Relaxed structures from a DFT study of one added water molecule (whole or as two hydroxyls) in amorphous In-Ga oxide (In:Ga = 3:1)

They can include metastable forms and reference structures, such as a clean host or a free molecule. Learned potentials proposed many of the starting structures, and made any amorphous part.

A periodic cell (Ga18H2In54O109), relaxed in r2SCAN:
183
Lattice="13.2457 0 0 0 13.2457 0 0 0 13.2457" pbc="T T T"
O 10.032 4.971 0.113
O 8.265 6.993 0.094
In 3.69 8.205 0.142
O 5.881 11.774 0.108
O 1.833 11.339 0.242
In 13.014 11.381 0.238
O 3.639 0.07 0.416
O 6.536 1.176 0.373
H 6.58 11.158 0.387
Ga 7.167 8.408 0.464
In 12.084 5.029 0.559
In 12.855 1.73 0.653
O 11.399 10.051 0.727
O 3.439 6.12 0.982
O 3.81 3.163 1.095
O 6.51 3.794 1.062
In 8.134 5.187 1.087
O 11.813 13.19 1.111
In 9.676 0.438 1.291
O 9.046 2.466 1.489
O 0.963 5.097 1.483
O 1.319 1.26 1.749
In 12.184 8.215 1.668
In 5.311 13.208 1.712
In 9.304 10.155 1.805
O 1.001 8.489 1.871
O 8.508 12.108 1.878
In 2.156 12.549 1.915
O 12.18 3.321 1.987
Ga 7.25 2.379 2.083
In 4.813 4.926 2.104
O 3.942 8.809 2.082
O 7.345 9.1 2.138
O 11.768 6.236 2.288
O 6.596 6.069 2.449
O 0.269 11.557 2.452
In 2.043 6.83 2.596
In 2.873 2.345 2.724
O 10.27 8.444 2.765
O 9.333 4.967 2.963
O 5.629 11.556 2.966
O 6.652 0.907 3.084
Ga 0.168 4.349 3.137
Ga 4.439 10.18 3.136
O 3.587 0.45 3.161
In 10.38 3.045 3.239
In 11.905 12.65 3.245
O 10.337 0.884 3.393
Ga 10.267 6.564 3.384
O 10.578 11.061 3.503
O 2.868 11.161 3.491
In 1.063 9.915 3.576
O 4.354 3.476 3.729
O 3.614 5.971 3.696
In 7.505 12.204 3.744
O 7.174 3.314 3.774
O 1.553 3.255 3.991
In 6.947 8.434 4.012
O 12.577 8.705 4.019
O 0.829 5.832 4.058
In 7.494 5.307 4.205
O 8.622 7.177 4.338
Ga 10.947 9.468 4.299
O 12.271 3.562 4.436
O 7.862 10.274 4.587
O 2.045 8.427 4.74
O 5.065 9.319 4.705
In 5.651 2.239 4.793
O 12.534 0.396 4.957
In 3.329 12.701 5.047
In 2.97 4.432 5.234
O 11.043 6.311 5.153
O 6.008 6.822 5.224
In 3.908 7.452 5.154
O 9.791 2.968 5.319
In 13.214 7.066 5.408
O 5.24 0.266 5.465
In 0.408 2.15 5.462
O 0.745 10.997 5.478
O 8.427 12.851 5.611
In 10.367 0.908 5.869
O 10.283 9.231 5.987
O 1.954 0.72 6.078
In 11.444 4.313 6.124
O 8.067 5.359 6.3
In 9.437 7.241 6.284
O 4.297 3.164 6.401
O 2.773 6.111 6.422
In 8.71 10.732 6.388
O 6.769 2.4 6.639
In 1.845 9.575 6.605
O 3.393 11.246 6.562
In 13.217 12.502 6.623
In 6.761 0.173 6.831
O 1.565 3.424 6.771
In 5.099 10.041 6.829
O 12.038 2.182 6.89
Ga 6.659 6.464 6.949
O 0.123 8.42 6.906
O 11.055 12.351 6.878
In 8.603 3.391 7.063
O 12.909 5.596 7.08
O 3.807 8.464 7.082
O 6.702 11.196 7.299
O 7.614 7.993 7.359
In 2.964 1.983 7.655
O 9.373 1.514 7.767
Ga 5.734 3.639 7.765
O 5.385 5.499 7.784
O 10.372 4.327 7.904
Ga 0.983 4.63 8.048
O 10.251 7.42 8.212
In 11.869 8.77 8.197
In 3.573 6.676 8.323
O 9.224 10.49 8.374
O 4 0.356 8.517
O 0.751 12.753 8.517
O 1.616 10.191 8.626
Ga 10.568 11.737 8.56
In 2.91 11.881 8.62
In 11.194 2.419 8.813
O 7.446 3.904 8.768
O 6.734 0.194 8.85
O 4.76 2.764 9.019
In 11.505 5.778 9.032
O 11.939 10.619 9.02
O 2.421 5.136 9.111
O 4.566 10.446 9.077
H 1.929 8.8 9.181
O 12.889 4.193 9.294
In 8.544 8.368 9.272
O 1.971 2.372 9.55
In 6.421 11.417 9.564
O 4.976 7.541 9.749
O 12.557 7.451 9.694
O 2.404 8.08 9.69
O 10.278 13.116 9.722
In 8.462 1.018 9.767
Ga 5.119 1.077 9.931
O 9.552 2.756 10.237
Ga 8.485 4.551 10.16
Ga 3.987 9.025 10.175
In 0.387 11.004 10.155
In 0.891 0.702 10.293
O 12.331 1.707 10.332
O 7.932 6.508 10.289
In 3.49 3.812 10.381
O 7.352 9.712 10.35
O 10.229 5.26 10.587
O 2.157 12.194 10.645
O 6.792 1.516 10.995
O 9.839 8.668 11.04
O 5.114 12.64 10.968
O 7.847 12.249 11.146
In 0.221 3.486 11.167
In 6.07 6.536 11.182
O 5.105 4.752 11.428
Ga 10.932 12.924 11.442
O 4.304 2.058 11.464
In 0.314 7.53 11.463
Ga 8.592 10.529 11.512
O 12.723 12.447 11.592
O 13.065 9.663 11.693
O 10.344 11.137 11.728
O 7.941 4.1 11.943
O 3.791 9.709 11.859
In 9.803 6.729 11.98
O 2.205 3.975 12.059
O 0.079 5.485 12.142
Ga 11.213 9.452 12.094
In 3.519 11.749 12.198
Ga 6.575 13.178 12.16
O 0.984 1.586 12.254
In 6.097 3.062 12.316
In 9.852 3.058 12.32
O 2.075 7.238 12.447
O 9.93 0.866 12.478
O 11.942 3.15 12.64
O 11.644 7.633 12.819
O 5.692 7.792 12.82
In 2.872 1.981 12.944
Ga 1.96 5.474 13.117
O 8.229 9.877 13.182

A periodic cell (Ga18H2In54O109), relaxed in HSE06:
183
Lattice="13.2457 0 0 0 13.2457 0 0 0 13.2457" pbc="T T T"
O 10.034 4.938 0.104
O 8.26 6.948 0.092
In 3.692 8.2 0.131
O 5.835 11.76 0.098
O 1.803 11.37 0.238
O 6.507 1.148 0.336
In 12.996 11.399 0.251
O 3.621 0.07 0.412
H 6.51 11.126 0.376
Ga 7.17 8.365 0.476
In 12.073 5.006 0.586
In 12.87 1.726 0.655
O 11.409 10.052 0.719
O 3.431 6.122 0.985
O 3.763 3.177 1.11
O 6.517 3.756 1.053
In 8.137 5.147 1.081
O 11.822 13.206 1.139
In 9.693 0.44 1.323
O 9.043 2.442 1.547
O 0.965 5.096 1.502
In 12.176 8.223 1.674
In 5.301 13.212 1.693
O 1.314 1.259 1.758
In 9.291 10.153 1.804
O 0.983 8.476 1.906
O 8.528 12.11 1.892
In 2.147 12.553 1.915
O 12.187 3.319 1.998
O 3.94 8.855 2.04
Ga 7.253 2.392 2.126
In 4.795 4.917 2.103
O 7.358 9.061 2.144
O 11.742 6.254 2.268
O 6.588 6.013 2.43
O 0.273 11.559 2.466
In 2.023 6.814 2.594
In 2.862 2.339 2.735
O 10.27 8.456 2.757
O 5.625 11.569 2.947
O 9.334 4.963 2.958
O 6.634 0.908 3.067
Ga 4.43 10.196 3.125
O 3.573 0.45 3.155
Ga 0.181 4.346 3.154
In 10.396 3.042 3.253
In 11.923 12.654 3.266
O 10.367 0.887 3.425
Ga 10.259 6.568 3.382
O 10.597 11.068 3.479
O 2.862 11.175 3.495
In 1.059 9.919 3.593
O 4.346 3.474 3.731
O 3.601 5.983 3.691
In 7.491 12.216 3.732
O 7.155 3.323 3.8
O 1.564 3.265 4.005
In 6.955 8.458 4.031
O 12.566 8.719 4.036
O 0.8 5.854 4.059
In 7.5 5.317 4.189
O 8.621 7.179 4.335
Ga 10.936 9.482 4.287
O 12.28 3.562 4.444
O 7.838 10.297 4.575
O 5.057 9.329 4.689
In 5.642 2.258 4.815
O 2.046 8.45 4.76
O 12.572 0.402 4.962
In 3.328 12.717 5.045
In 3.905 7.465 5.142
In 2.991 4.432 5.242
O 11.038 6.313 5.152
O 6.017 6.852 5.218
O 9.81 2.968 5.321
In 13.187 7.081 5.407
O 5.23 0.289 5.465
In 0.424 2.16 5.477
O 0.734 10.993 5.499
O 8.408 12.846 5.605
In 10.388 0.922 5.87
O 10.225 9.248 5.944
O 1.974 0.74 6.076
In 11.463 4.319 6.126
O 8.073 5.348 6.271
In 9.456 7.262 6.279
O 4.311 3.167 6.406
O 2.831 6.108 6.412
In 8.673 10.732 6.379
O 6.779 2.398 6.648
In 1.83 9.578 6.618
O 3.372 11.268 6.565
In 13.23 12.508 6.627
In 6.752 0.166 6.816
O 1.582 3.431 6.777
In 5.059 10.063 6.811
O 12.052 2.202 6.886
Ga 6.68 6.455 6.927
O 0.113 8.418 6.913
O 11.087 12.401 6.894
In 8.615 3.397 7.048
O 12.923 5.593 7.074
O 3.806 8.475 7.069
O 6.67 11.183 7.277
O 7.659 7.953 7.372
In 2.981 1.99 7.654
O 9.396 1.532 7.758
Ga 5.754 3.639 7.777
O 5.415 5.499 7.777
O 10.392 4.327 7.896
Ga 1.003 4.638 8.054
O 10.292 7.439 8.203
In 3.602 6.682 8.311
In 11.93 8.752 8.272
O 9.21 10.527 8.342
O 3.992 0.357 8.522
Ga 10.564 11.746 8.545
O 0.754 12.766 8.517
O 1.603 10.205 8.636
In 2.901 11.885 8.63
O 6.758 0.165 8.827
In 11.2 2.422 8.799
O 7.475 3.905 8.757
O 4.773 2.762 9.02
In 11.508 5.77 9.031
O 11.931 10.624 9.021
O 2.466 5.132 9.087
O 4.564 10.457 9.077
H 1.944 8.802 9.177
O 12.923 4.234 9.315
In 8.563 8.338 9.28
O 2.001 2.37 9.54
In 6.426 11.408 9.546
In 8.457 1.035 9.73
O 12.584 7.409 9.723
O 2.438 8.086 9.655
O 10.251 13.105 9.736
O 4.98 7.541 9.754
Ga 5.109 1.072 9.931
O 9.571 2.744 10.226
Ga 8.486 4.552 10.164
Ga 3.995 9.032 10.168
In 0.371 11.027 10.163
In 0.903 0.726 10.28
O 12.369 1.749 10.297
O 7.919 6.495 10.298
O 7.372 9.704 10.315
In 3.502 3.813 10.379
O 10.221 5.272 10.577
O 2.136 12.205 10.648
O 6.788 1.498 10.959
O 9.848 8.628 11.038
O 5.094 12.636 10.955
In 0.22 3.499 11.179
In 6.059 6.529 11.175
O 7.812 12.216 11.156
O 5.136 4.731 11.415
O 4.311 2.066 11.468
In 0.278 7.522 11.518
Ga 8.555 10.514 11.524
Ga 10.883 12.887 11.457
O 12.681 12.443 11.606
O 13.043 9.655 11.663
O 10.306 11.109 11.733
O 7.965 4.052 11.935
O 3.782 9.71 11.855
O 2.203 3.993 12.041
In 9.809 6.712 11.995
Ga 11.203 9.449 12.092
Ga 6.547 13.16 12.143
O 0.066 5.478 12.189
In 3.497 11.747 12.197
O 0.997 1.597 12.252
In 6.121 3.035 12.301
In 9.877 3.038 12.292
O 9.94 0.859 12.511
O 2.056 7.242 12.462
O 11.951 3.132 12.65
O 11.635 7.639 12.829
O 5.693 7.779 12.814
In 2.882 1.988 12.939
Ga 1.952 5.473 13.127
O 8.226 9.836 13.188

A periodic cell (Ga18H2In54O109), relaxed in r2SCAN:
183
Lattice="13.2457 0 0 0 13.2457 0 0 0 13.2457" pbc="T T T"
O 9.986 4.987 0.102
O 1.894 11.315 0.272
In 13.07 11.325 0.255
O 6.516 1.199 0.355
Ga 7.154 8.458 0.389
O 3.515 0.229 0.474
In 12.023 4.996 0.586
In 12.86 1.701 0.698
O 11.417 10.047 0.758
O 3.44 6.2 0.87
O 6.462 3.796 0.989
O 11.843 13.117 1.046
O 3.594 3.336 1.062
In 8.097 5.182 1.086
In 9.698 0.398 1.226
O 9.041 2.448 1.376
O 0.975 5.146 1.444
In 5.302 13.118 1.641
In 12.199 8.205 1.742
O 1.011 8.489 1.841
In 9.334 10.13 1.827
O 8.542 12.074 1.851
In 2.146 12.547 1.943
O 1.157 1.179 1.988
Ga 7.227 2.318 1.951
O 12.194 3.337 1.983
In 4.796 4.932 2.036
O 3.899 8.818 1.977
O 7.388 9.068 2.086
O 11.8 6.199 2.326
O 6.598 6.045 2.447
In 2.072 6.838 2.539
O 0.286 11.494 2.484
In 2.862 2.294 2.668
O 10.307 8.42 2.802
O 9.356 4.942 2.948
O 6.664 0.859 3.016
O 5.645 11.521 2.963
Ga 0.185 4.384 3.121
Ga 4.457 10.146 3.06
O 3.619 0.435 3.173
In 10.374 3.018 3.21
In 11.935 12.645 3.198
O 10.388 0.885 3.265
Ga 10.302 6.524 3.413
O 10.618 11.05 3.523
O 2.903 11.136 3.497
O 3.654 5.968 3.612
In 1.113 9.902 3.634
O 7.222 3.269 3.669
O 4.391 3.421 3.651
In 7.52 12.185 3.713
O 1.589 3.278 3.942
O 0.868 5.858 4.034
In 7.005 8.415 3.974
O 12.634 8.68 4.06
In 7.511 5.256 4.183
O 8.654 7.135 4.333
Ga 11.005 9.459 4.306
O 12.311 3.547 4.415
O 5.101 9.286 4.643
O 7.921 10.251 4.56
In 5.71 2.184 4.701
O 2.075 8.408 4.79
O 12.533 0.36 4.947
In 3.413 12.668 5.038
In 3.031 4.392 5.147
In 3.963 7.449 5.086
O 11.102 6.287 5.168
O 6.055 6.806 5.211
O 9.854 2.905 5.301
O 5.348 0.207 5.416
In 0.443 2.118 5.375
In 0.1 7.077 5.457
O 0.806 10.909 5.58
O 8.53 12.827 5.573
In 10.45 0.867 5.902
O 1.972 0.67 6.032
O 10.348 9.197 5.983
In 11.504 4.294 6.106
O 4.362 3.155 6.342
O 8.121 5.314 6.265
O 2.847 6.083 6.307
In 9.503 7.215 6.274
In 8.81 10.721 6.362
O 6.833 2.383 6.565
O 3.452 11.224 6.573
In 0.073 12.505 6.616
O 1.604 3.369 6.697
In 1.957 9.549 6.723
In 6.863 0.163 6.795
In 5.186 10.038 6.788
O 12.124 2.154 6.891
Ga 6.749 6.451 6.917
O 11.167 12.319 6.912
In 8.671 3.35 7.04
O 0.257 8.375 7.042
O 12.98 5.558 7.088
O 3.882 8.435 7.072
O 6.83 11.167 7.255
O 7.703 7.969 7.356
In 3.013 1.974 7.589
Ga 5.802 3.607 7.695
O 9.443 1.486 7.767
O 5.491 5.482 7.774
O 10.436 4.299 7.882
Ga 0.999 4.498 8.022
In 3.668 6.545 8.177
O 10.349 7.368 8.195
In 11.901 8.752 8.237
O 4.157 0.386 8.35
O 9.429 10.377 8.332
O 0.919 12.597 8.511
Ga 10.723 11.668 8.587
O 7.5 3.869 8.722
In 3.066 11.951 8.654
O 6.867 0.18 8.81
In 11.235 2.383 8.802
O 2.525 4.98 8.939
O 2.108 10.015 8.943
O 4.83 2.77 8.973
In 11.563 5.744 9.03
O 4.721 10.469 8.965
O 12.169 10.598 9.019
O 12.918 4.124 9.303
In 8.654 8.389 9.271
H 1.099 7.496 9.382
O 2.029 2.274 9.495
In 6.498 11.424 9.537
O 2.093 7.54 9.578
O 12.766 7.378 9.675
O 10.326 13.046 9.712
In 8.534 0.986 9.822
Ga 5.218 1.093 9.837
O 4.639 7.608 9.756
Ga 3.658 9.191 9.89
Ga 8.487 4.567 10.115
O 9.612 2.742 10.231
O 7.864 6.544 10.213
In 0.941 0.642 10.296
O 12.358 1.607 10.322
In 3.532 3.791 10.32
O 7.491 9.764 10.35
In 0.599 10.884 10.253
O 10.207 5.298 10.535
H 2.226 7.109 10.463
O 2.265 12.24 10.689
O 5.111 12.667 10.786
O 10.068 8.516 10.917
O 6.809 1.512 10.97
In 5.983 6.691 11.088
In 0.167 3.422 11.204
O 7.828 12.306 11.205
O 5.122 4.83 11.337
O 4.353 2.096 11.421
Ga 11.048 12.924 11.413
Ga 8.57 10.66 11.592
O 12.817 12.377 11.573
In 0.037 7.471 11.698
O 3.466 9.7 11.651
O 10.363 11.136 11.688
O 13.034 9.614 11.767
O 2.177 4.003 11.939
O 7.969 4.09 11.881
In 9.713 6.709 11.975
In 6.125 3.113 12.215
O 13.218 5.416 12.158
O 2.04 7.152 12.202
Ga 11.136 9.469 12.152
Ga 6.449 13.15 12.16
O 0.979 1.608 12.291
In 9.809 3.017 12.34
In 3.635 11.758 12.265
O 9.965 0.817 12.421
O 11.89 3.084 12.663
O 5.646 8.008 12.691
In 2.901 2.048 12.861
O 11.54 7.603 12.949
Ga 1.986 5.442 13.083
O 8.51 9.674 13.123
O 8.059 6.908 13.198
In 3.611 8.273 13.24
O 5.585 11.819 13.22

A periodic cell (Ga18H2In54O109), relaxed in HSE06:
183
Lattice="13.2457 0 0 0 13.2457 0 0 0 13.2457" pbc="T T T"
O 8.126 6.898 0.005
O 9.996 4.952 0.086
O 6.508 1.179 0.344
O 1.863 11.35 0.271
In 13.053 11.348 0.266
Ga 7.164 8.415 0.405
O 3.505 0.233 0.482
In 12.018 4.977 0.603
In 12.873 1.699 0.691
O 11.43 10.046 0.742
O 3.43 6.193 0.879
O 6.465 3.774 0.967
O 3.579 3.327 1.08
In 8.104 5.145 1.076
O 11.858 13.128 1.062
In 9.712 0.4 1.248
O 9.035 2.432 1.395
O 0.98 5.132 1.464
In 5.292 13.119 1.631
In 12.19 8.216 1.736
In 9.321 10.129 1.814
Ga 7.219 2.309 1.948
O 0.994 8.473 1.88
O 3.909 8.856 1.943
O 8.56 12.076 1.862
In 2.136 12.554 1.948
O 1.164 1.191 1.974
O 12.198 3.334 1.99
In 4.785 4.921 2.038
O 7.391 9.042 2.096
O 11.772 6.224 2.294
O 6.591 5.994 2.427
In 2.047 6.812 2.538
O 0.289 11.502 2.503
In 2.856 2.291 2.681
O 10.305 8.436 2.789
O 9.361 4.934 2.939
O 6.647 0.857 3.008
O 5.639 11.533 2.954
Ga 0.199 4.368 3.135
Ga 4.451 10.159 3.056
O 3.594 0.433 3.178
In 10.383 3.013 3.214
In 11.943 12.651 3.213
O 10.412 0.892 3.259
Ga 10.292 6.531 3.402
O 2.895 11.142 3.502
O 10.629 11.059 3.493
O 3.639 5.975 3.608
In 1.106 9.904 3.649
O 7.204 3.272 3.664
O 4.383 3.42 3.661
In 7.512 12.191 3.7
O 1.599 3.279 3.962
O 0.834 5.869 4.034
In 7.008 8.434 3.99
O 12.618 8.7 4.076
In 7.52 5.256 4.159
O 8.651 7.136 4.324
Ga 10.987 9.476 4.29
O 12.317 3.543 4.422
O 5.087 9.291 4.636
O 7.891 10.271 4.554
In 5.713 2.197 4.709
O 2.067 8.418 4.806
O 12.545 0.371 4.956
In 3.403 12.678 5.04
In 3.955 7.457 5.075
In 3.051 4.385 5.157
O 11.093 6.29 5.16
O 6.06 6.833 5.201
O 9.867 2.893 5.301
O 5.323 0.237 5.428
In 0.448 2.128 5.397
In 0.068 7.094 5.446
O 0.801 10.907 5.599
O 8.511 12.821 5.577
In 10.472 0.882 5.926
O 10.285 9.217 5.939
O 1.971 0.676 6.04
In 11.516 4.301 6.102
O 8.12 5.297 6.227
O 4.372 3.151 6.349
O 2.902 6.072 6.301
In 9.517 7.238 6.262
In 8.761 10.717 6.359
O 6.842 2.381 6.57
O 3.429 11.24 6.578
In 0.09 12.512 6.617
O 1.618 3.371 6.708
In 1.944 9.547 6.728
In 6.845 0.156 6.784
In 5.142 10.052 6.783
O 12.13 2.182 6.894
Ga 6.767 6.437 6.887
O 11.204 12.369 6.937
In 8.68 3.354 7.026
O 0.248 8.373 7.04
O 12.988 5.557 7.074
O 3.865 8.444 7.068
O 6.789 11.155 7.239
O 7.741 7.926 7.364
In 3.027 1.977 7.588
Ga 5.816 3.606 7.703
O 9.463 1.506 7.769
O 5.511 5.483 7.763
O 10.449 4.303 7.87
Ga 1.013 4.513 8.021
In 3.692 6.544 8.169
O 10.384 7.39 8.181
In 11.955 8.731 8.302
O 9.406 10.41 8.307
O 4.143 0.385 8.365
O 0.918 12.599 8.519
Ga 10.714 11.673 8.574
O 7.526 3.884 8.708
In 3.054 11.953 8.664
O 6.886 0.158 8.792
In 11.239 2.398 8.798
O 2.552 4.984 8.927
O 4.847 2.767 8.978
In 11.56 5.741 9.021
O 2.095 10.02 8.956
O 4.705 10.48 8.969
O 12.15 10.595 9.03
O 12.947 4.173 9.319
In 8.665 8.375 9.269
H 1.123 7.482 9.405
O 2.059 2.27 9.486
In 6.489 11.422 9.531
O 2.106 7.533 9.598
O 12.778 7.347 9.7
O 4.636 7.617 9.745
O 10.31 13.036 9.726
In 8.532 0.994 9.795
Ga 5.212 1.088 9.841
Ga 3.651 9.201 9.896
Ga 8.485 4.577 10.119
O 9.625 2.727 10.232
O 7.854 6.545 10.227
In 0.953 0.662 10.288
O 12.407 1.661 10.282
In 3.534 3.785 10.315
O 7.496 9.759 10.314
In 0.58 10.911 10.254
O 10.198 5.316 10.517
H 2.24 7.123 10.488
O 2.248 12.244 10.696
O 5.105 12.666 10.781
O 6.811 1.499 10.95
O 10.056 8.501 10.922
In 5.966 6.679 11.056
In 0.172 3.436 11.209
O 7.804 12.278 11.211
O 5.138 4.815 11.308
O 4.359 2.103 11.431
Ga 11 12.874 11.432
Ga 8.54 10.633 11.592
O 12.781 12.378 11.58
In 0.049 7.467 11.713
O 13.03 9.605 11.734
O 3.495 9.693 11.665
O 10.333 11.106 11.695
O 2.182 4.011 11.932
O 7.982 4.063 11.871
In 9.731 6.697 11.985
Ga 11.147 9.459 12.138
In 6.139 3.101 12.196
O 13.229 5.416 12.202
O 2.043 7.154 12.216
Ga 6.436 13.136 12.155
O 0.994 1.62 12.285
In 9.826 2.997 12.326
In 3.614 11.756 12.272
O 9.976 0.806 12.448
O 11.902 3.074 12.666
O 5.668 7.945 12.697
In 2.91 2.052 12.866
O 11.549 7.612 12.934
Ga 1.976 5.439 13.089
O 8.477 9.67 13.13
In 3.641 8.253 13.239
O 5.549 11.824 13.215
